Relaxed structures: Fm-3m Al(110) on R-3 Ba2BiSbO6(11-20)

9 cells of Al(110) on 2 of Ba2BiSbO6(11-20), with [1-1-4] along [2-201]; the film is strained by +1.7% and +0.4% in the plane and −0.5% along its normal. The learned potential PET-MAD placed the film on the substrate, for up to three pairs of terminations. DFT then relaxed up to 6 Å on each side of the interface, with the rest of the substrate held and the rest of the film rigid, and the same atoms of each slab alone.

The interface (Al81Ba24Bi12O72Sb12), relaxed in r2SCAN+rVV10:
201
Lattice="-0.1034 8.5416 0 -12.0289 0 0 0 0 44.8" pbc="T T F"
O -6.734 4.296 7.183
O -0.72 4.296 7.183
O -10.361 0.005 7.252
O -4.347 0.005 7.252
Bi -8.577 4.273 8.035
Bi -2.563 4.273 8.035
Ba -11.696 2.189 8.248
Ba -5.681 2.189 8.248
Ba -11.764 6.415 8.289
Ba -5.749 6.415 8.289
O -8.757 2.019 8.398
O -2.742 2.019 8.398
Sb -8.898 0.03 8.461
Sb -2.883 0.03 8.461
O -8.836 6.58 8.503
O -2.821 6.58 8.503
O -7.04 0.059 9.077
O -1.025 0.059 9.077
O -7.597 4.21 9.95
O -1.582 4.21 9.95
O -10.673 4.189 9.986
O -4.659 4.189 9.986
O -9.928 0.081 10.115
O -3.914 0.081 10.115
O -12.089 6.307 11.118
O -6.074 6.307 11.118
Ba -9.03 2.316 11.312
Ba -3.016 2.316 11.312
Sb -6.08 4.313 11.317
Sb -0.066 4.313 11.317
Ba -9.093 6.304 11.298
Ba -3.079 6.304 11.298
Bi -11.941 0.001 11.359
Bi -5.927 0.001 11.359
O -6.088 2.329 11.55
O -0.073 2.329 11.55
O -7.613 4.459 12.594
O -1.599 4.459 12.594
O -10.382 8.325 12.839
O -4.368 8.325 12.839
O -10.823 4.488 12.882
O -4.809 4.488 12.882
O -7.578 8.354 13.127
O -1.563 8.354 13.127
O -9.025 1.977 14.089
O -3.011 1.977 14.089
Sb -9.022 0 14.377
Sb -3.007 0 14.377
Ba -6.05 2.129 14.377
Ba -0.035 2.129 14.377
Bi -9.073 4.271 14.377
Bi -3.059 4.271 14.377
Ba -12.097 6.413 14.377
Ba -6.083 6.413 14.377
O -9.122 6.564 14.665
O -3.107 6.564 14.665
O -10.569 0.188 15.627
O -4.555 0.188 15.627
O -7.765 0.217 15.915
O -1.75 0.217 15.915
O -7.323 4.054 15.872
O -1.309 4.054 15.872
O -10.533 4.083 16.16
O -4.519 4.083 16.16
O -12.084 6.248 17.122
O -6.07 6.248 17.122
Bi -6.014 0 17.41
Bi 0 0 17.41
Ba -9.038 2.142 17.41
Ba -3.024 2.142 17.41
Sb -6.066 4.271 17.41
Sb -0.052 4.271 17.41
Ba -9.108 6.4 17.41
Ba -3.094 6.4 17.41
O -6.063 2.294 17.698
O -0.048 2.294 17.698
O -7.613 4.459 18.66
O -1.599 4.459 18.66
O -10.823 4.488 18.948
O -4.809 4.488 18.948
O -10.382 8.325 18.905
O -4.368 8.325 18.905
O -7.578 8.354 19.193
O -1.563 8.354 19.193
O -2.924 1.949 20.208
O -9.079 1.966 20.172
Bi -9.1 4.233 20.387
Bi -3.111 4.243 20.382
Sb -3.079 8.505 20.431
Ba -12.051 2.02 20.512
Ba -6.082 6.534 20.492
Ba -0.08 6.453 20.467
Sb -9.109 8.512 20.451
Ba -6.068 1.972 20.571
O -9.081 6.506 20.634
O -3.123 6.505 20.589
O -10.514 0.051 21.722
O -4.385 0.142 21.782
O -1.59 0.033 21.913
O -7.714 0.207 21.92
O -1.616 4.204 22.108
O -10.673 4.127 22.164
O -4.714 3.813 22.256
O -7.599 4 22.407
O -5.99 6.282 23.078
O -0.089 6.305 23.132
Ba -2.926 1.988 23.278
O -0.161 2.142 23.262
Ba -9.252 6.256 23.28
Ba -3.009 6.532 23.269
Ba -9.103 1.966 23.425
Sb -0.162 4.203 23.446
Sb -6.056 4.378 23.599
Bi -12.082 8.491 23.655
Bi -6.133 8.373 24.223
O -1.818 0.005 24.8
O -6.802 1.938 24.75
O -8.105 7.85 24.888
O -10.387 4.088 25.47
O -3.843 5.727 25.622
Al -6.744 2.459 26.424
Al -11.936 4.429 26.388
Al -1.488 0.404 26.49
Al -5.21 6.508 26.494
Al -8.097 7.393 26.589
Al -4.079 1.473 26.726
Al -9.254 3.536 26.721
Al -2.526 5.229 26.684
Al -10.835 8.245 26.665
Al -7.27 4.991 27.745
Al -1.994 2.87 27.83
Al -0.691 6.763 27.939
Al -6.045 0.209 28.048
Al -8.755 1.158 27.97
Al -11.433 2.025 27.984
Al -4.731 3.848 28.009
Al -10.023 5.933 28.04
Al -3.394 7.765 28.16
Al -12.063 4.419 29.334
Al -1.316 0.628 29.444
Al -6.759 2.559 29.395
Al -9.402 3.52 29.41
Al -2.715 5.326 29.38
Al -5.389 6.314 29.352
Al -8.065 7.286 29.419
Al -10.796 8.242 29.426
Al -4.003 1.589 29.451
Al -7.403 4.927 30.739
Al -6.017 0.174 30.807
Al -8.713 1.121 30.788
Al -11.376 2.091 30.79
Al -2.02 3.018 30.759
Al -4.719 3.971 30.787
Al -10.1 5.858 30.796
Al -0.748 6.792 30.766
Al -3.433 7.734 30.832
Al -1.347 0.645 32.197
Al -4.032 1.594 32.197
Al -6.717 2.543 32.197
Al -9.401 3.492 32.197
Al -0.057 4.441 32.197
Al -2.741 5.39 32.197
Al -5.426 6.339 32.197
Al -8.111 7.289 32.197
Al -10.795 8.238 32.197
Al -6.018 0.168 33.624
Al -8.702 1.117 33.624
Al -11.387 2.067 33.624
Al -2.042 3.015 33.624
Al -4.727 3.965 33.624
Al -7.412 4.914 33.624
Al -10.096 5.863 33.624
Al -0.752 6.812 33.624
Al -3.437 7.761 33.624
Al -1.344 0.643 34.982
Al -4.028 1.592 34.982
Al -6.713 2.542 34.982
Al -9.398 3.491 34.982
Al -0.053 4.44 34.982
Al -2.738 5.389 34.982
Al -5.423 6.338 34.982
Al -8.107 7.287 34.982
Al -10.792 8.236 34.982
Al -6.015 0.168 36.447
Al -8.699 1.117 36.447
Al -11.384 2.066 36.447
Al -2.04 3.015 36.447
Al -4.724 3.964 36.447
Al -7.409 4.913 36.447
Al -10.093 5.862 36.447
Al -0.749 6.812 36.447
Al -3.434 7.761 36.447
Al -1.343 0.641 37.74
Al -4.027 1.59 37.74
Al -6.712 2.539 37.74
Al -9.396 3.488 37.74
Al -12.081 4.437 37.74
Al -2.736 5.386 37.74
Al -5.421 6.335 37.74
Al -8.106 7.284 37.74
Al -10.79 8.233 37.74

The strained slab of Fm-3m Al(110) alone (Al81), relaxed in r2SCAN+rVV10:
81
Lattice="-0.1034 8.5416 0 -12.0289 0 0 0 0 25.6" pbc="T T F"
Al -1.308 0.631 7.193
Al -3.993 1.58 7.193
Al -6.677 2.529 7.193
Al -9.362 3.478 7.193
Al -12.046 4.427 7.193
Al -2.702 5.376 7.193
Al -5.387 6.325 7.193
Al -8.071 7.274 7.193
Al -10.756 8.224 7.193
Al -5.98 0.157 8.553
Al -8.665 1.106 8.553
Al -11.349 2.055 8.553
Al -2.005 3.004 8.553
Al -4.69 3.953 8.553
Al -7.374 4.902 8.553
Al -10.059 5.851 8.553
Al -0.715 6.8 8.553
Al -3.399 7.749 8.553
Al -1.308 0.631 9.989
Al -3.993 1.581 9.989
Al -6.678 2.53 9.989
Al -9.362 3.479 9.989
Al -12.047 4.428 9.989
Al -2.702 5.377 9.989
Al -5.387 6.326 9.989
Al -8.072 7.275 9.989
Al -10.756 8.224 9.989
Al -5.981 0.157 11.361
Al -8.665 1.106 11.361
Al -11.35 2.055 11.361
Al -2.006 3.004 11.361
Al -4.69 3.954 11.361
Al -7.375 4.903 11.361
Al -10.059 5.852 11.361
Al -0.715 6.801 11.361
Al -3.4 7.75 11.361
Al -1.309 0.632 12.794
Al -3.994 1.581 12.794
Al -6.679 2.531 12.794
Al -9.363 3.48 12.794
Al -12.048 4.429 12.794
Al -2.703 5.378 12.794
Al -5.388 6.327 12.794
Al -8.072 7.276 12.794
Al -10.757 8.225 12.794
Al -5.979 0.156 14.221
Al -8.664 1.105 14.221
Al -11.349 2.054 14.221
Al -2.004 3.003 14.221
Al -4.689 3.952 14.221
Al -7.373 4.901 14.221
Al -10.058 5.85 14.221
Al -0.714 6.799 14.221
Al -3.398 7.748 14.221
Al -1.306 0.631 15.579
Al -3.99 1.58 15.579
Al -6.675 2.529 15.579
Al -9.359 3.478 15.579
Al -12.044 4.427 15.579
Al -2.7 5.376 15.579
Al -5.384 6.325 15.579
Al -8.069 7.274 15.579
Al -10.753 8.223 15.579
Al -5.977 0.155 17.044
Al -8.661 1.105 17.044
Al -11.346 2.054 17.044
Al -2.001 3.003 17.044
Al -4.686 3.952 17.044
Al -7.371 4.901 17.044
Al -10.055 5.85 17.044
Al -0.711 6.799 17.044
Al -3.395 7.748 17.044
Al -1.304 0.628 18.337
Al -3.989 1.577 18.337
Al -6.673 2.526 18.337
Al -9.358 3.475 18.337
Al -12.043 4.424 18.337
Al -2.698 5.373 18.337
Al -5.383 6.322 18.337
Al -8.068 7.271 18.337
Al -10.752 8.22 18.337

The interface (Al81Ba24Bi12O72Sb12), relaxed in r2SCAN+rVV10:
201
Lattice="-0.1034 8.5416 0 -12.0289 0 0 0 0 44.8" pbc="T T F"
O -11.348 4.296 7.225
O -5.334 4.296 7.225
O -7.792 8.514 7.264
O -1.778 8.514 7.264
Bi -9.514 4.289 8.1
Bi -3.5 4.289 8.1
Ba -6.373 2.16 8.197
Ba -0.358 2.16 8.197
Ba -6.419 6.386 8.273
Ba -0.404 6.386 8.273
O -9.287 2.007 8.405
O -3.272 2.007 8.405
Sb -9.132 0.021 8.493
Sb -3.117 0.021 8.493
O -9.387 6.573 8.557
O -3.373 6.573 8.557
O -11.002 0.048 9.073
O -4.987 0.048 9.073
O -7.334 4.133 9.802
O -1.319 4.133 9.802
O -10.436 4.222 10.081
O -4.422 4.222 10.081
O -8.119 0.083 10.16
O -2.105 0.083 10.16
O -6.091 6.296 11.084
O -0.076 6.296 11.084
Bi -6.057 0.004 11.327
Bi -0.042 0.004 11.327
Ba -9.053 2.303 11.313
Ba -3.039 2.303 11.313
Sb -6.076 4.305 11.281
Sb -0.062 4.305 11.281
Ba -9.137 6.33 11.335
Ba -3.122 6.33 11.335
O -12.019 2.326 11.544
O -6.004 2.326 11.544
O -7.613 4.459 12.559
O -1.599 4.459 12.559
O -10.823 4.488 12.847
O -4.809 4.488 12.847
O -10.382 8.325 12.805
O -4.368 8.325 12.805
O -7.578 8.354 13.093
O -1.563 8.354 13.093
O -9.025 1.977 14.055
O -3.011 1.977 14.055
Sb -9.022 0 14.342
Sb -3.007 0 14.342
Ba -6.05 2.129 14.342
Ba -0.035 2.129 14.342
Bi -9.073 4.271 14.342
Bi -3.059 4.271 14.342
Ba -12.097 6.413 14.342
Ba -6.083 6.413 14.342
O -9.122 6.564 14.63
O -3.107 6.564 14.63
O -10.569 0.188 15.592
O -4.555 0.188 15.592
O -7.323 4.054 15.838
O -1.309 4.054 15.838
O -7.765 0.217 15.88
O -1.75 0.217 15.88
O -10.533 4.083 16.126
O -4.519 4.083 16.126
O -12.084 6.248 17.088
O -6.07 6.248 17.088
Bi -6.014 0 17.375
Bi 0 0 17.375
Ba -9.038 2.142 17.375
Ba -3.024 2.142 17.375
Sb -6.066 4.271 17.375
Sb -0.052 4.271 17.375
Ba -9.108 6.4 17.375
Ba -3.094 6.4 17.375
O -6.063 2.294 17.663
O -0.048 2.294 17.663
O -7.613 4.459 18.625
O -1.599 4.459 18.625
O -10.823 4.488 18.913
O -4.809 4.488 18.913
O -10.382 8.325 18.871
O -4.368 8.325 18.871
O -7.578 8.354 19.159
O -1.563 8.354 19.159
O -2.927 1.978 20.116
O -8.968 1.898 20.293
Bi -3.054 4.239 20.349
Ba -6.076 6.45 20.297
Ba -6.075 2.078 20.429
Bi -9.132 4.251 20.406
Sb -9.111 8.466 20.411
Sb -3.114 8.533 20.4
Ba -0.052 2.03 20.538
Ba -0.101 6.435 20.484
O -9.058 6.486 20.571
O -3.134 6.527 20.571
O -4.528 0.233 21.643
O -10.577 8.533 21.722
O -1.748 0.084 21.926
O -7.612 0.021 22.017
O -1.415 4.181 21.974
O -10.619 4.174 22.108
O -4.692 3.713 22.192
O -7.545 4.103 22.204
O -5.671 6.223 22.812
O -0.146 6.291 23.199
Ba -2.997 6.424 23.205
Ba -9.222 1.999 23.278
Ba -2.944 2.159 23.312
O -0.121 2.174 23.327
Ba -9.362 6.372 23.269
Sb -6.053 4.409 23.447
Sb -0.133 4.253 23.538
Bi -6.189 8.356 23.58
Bi -0.193 8.522 23.792
O -6.939 1.734 24.415
O -2.078 4.434 24.617
O -10.229 8.408 24.731
O -7.508 7.169 24.797
O -4.486 1.882 25.523
Al -6.208 2.143 25.952
Al -2.152 4.868 26.317
Al -11.349 4.16 26.407
Al -7.399 7.03 26.515
Al -10.214 8.15 26.466
Al -0.872 0.388 26.631
Al -8.774 3.308 26.624
Al -4.723 6.048 26.593
Al -3.391 1.241 26.723
Al -0.157 6.484 27.74
Al -8.037 0.881 27.839
Al -6.716 4.594 27.785
Al -9.479 5.715 27.801
Al -10.781 1.839 27.9
Al -1.384 2.782 27.904
Al -2.794 7.393 27.909
Al -4.071 3.741 28.008
Al -5.508 8.382 27.989
Al -6.069 2.277 29.291
Al -8.757 3.254 29.312
Al -11.416 4.206 29.325
Al -4.781 6.068 29.349
Al -7.498 7.005 29.347
Al -10.19 7.992 29.321
Al -0.734 0.376 29.356
Al -3.415 1.329 29.396
Al -2.06 5.129 29.367
Al -8.065 0.858 30.684
Al -10.743 1.826 30.713
Al -1.396 2.762 30.724
Al -4.084 3.708 30.747
Al -6.772 4.643 30.683
Al -9.456 5.602 30.702
Al -0.109 6.57 30.708
Al -2.8 7.495 30.712
Al -5.498 8.456 30.737
Al -0.706 0.384 32.126
Al -3.39 1.333 32.126
Al -6.075 2.282 32.126
Al -8.76 3.231 32.126
Al -11.444 4.18 32.126
Al -2.1 5.129 32.126
Al -4.784 6.078 32.126
Al -7.469 7.027 32.126
Al -10.154 7.976 32.126
Al -8.061 0.856 33.553
Al -10.745 1.805 33.553
Al -1.401 2.754 33.553
Al -4.085 3.703 33.553
Al -6.77 4.652 33.553
Al -9.455 5.601 33.553
Al -0.11 6.551 33.553
Al -2.795 7.5 33.553
Al -5.479 8.449 33.553
Al -0.702 0.382 34.911
Al -3.387 1.331 34.911
Al -6.071 2.28 34.911
Al -8.756 3.229 34.911
Al -11.441 4.178 34.911
Al -2.096 5.128 34.911
Al -4.781 6.077 34.911
Al -7.465 7.026 34.911
Al -10.15 7.975 34.911
Al -8.058 0.856 36.376
Al -10.742 1.805 36.376
Al -1.398 2.754 36.376
Al -4.082 3.703 36.376
Al -6.767 4.652 36.376
Al -9.452 5.601 36.376
Al -0.107 6.55 36.376
Al -2.792 7.499 36.376
Al -5.476 8.448 36.376
Al -0.701 0.379 37.669
Al -3.385 1.328 37.669
Al -6.07 2.277 37.669
Al -8.755 3.227 37.669
Al -11.439 4.176 37.669
Al -2.095 5.125 37.669
Al -4.779 6.074 37.669
Al -7.464 7.023 37.669
Al -10.149 7.972 37.669
